Crystal record: Cs2Cd3P2Se (P6/mmm)

Cs2Cd3P2Se was modelled from Cs2Zn3N2S (P6/mmm; itself a randomly generated crystal) by replacing S by Se, then replacing Zn by Cd, then replacing N by P.

Structure relaxed by PBE in the program VASP. Relaxed separately: the machine-learned potential PET-OMat-S+D3(BJ).

Computing times, on virtual CPUs of a shared server
Method | k-points | One run
PBE (VASP) | 4×4×4 | 3.4 min on 1 CPU
r2SCAN (VASP) | 4×4×4 | 8.4 min on 2 CPUs
PET-OMat-S+D3(BJ) | n/a | under 1 s on 1 CPU
One run is the wall time to compute the 8-atom cell from scratch, at fixed geometry with those k-points, plus any analysis of its bands, orbitals and charges, which differs between methods.

A machine-learned potential finds that this structure, once disturbed, distorts and gains at least 383 meV per atom. The formation energy's elemental references include orthorhombic P.

The crystal is hexagonal (P6/mmm). Its primitive cell in POSCAR format:
Cs2Cd3P2Se
1.0
8.2284 0 0
-4.1142 7.126 0
0 0 7.5715
P Se Cd Cs
2 1 3 2
Direct
0.6667 0.3333 0
0.3333 0.6667 0
0 0 0.5
0.5 0 0
0.5 0.5 0
0 0.5 0
0.6667 0.3333 0.5
0.3333 0.6667 0.5

Method | Formation energy (eV/atom) | Volume per atom (Å³) | Highest TO phonon at Γ (cm⁻¹)
PBE | 0.009 | 55.50 | n/a
PET-OMat-S+D3(BJ) | 0.159 | 54.32 | 417

It has no band gap in PBE.

At 0 K, PET-OMat-S+D3(BJ) finds it unstable against strain.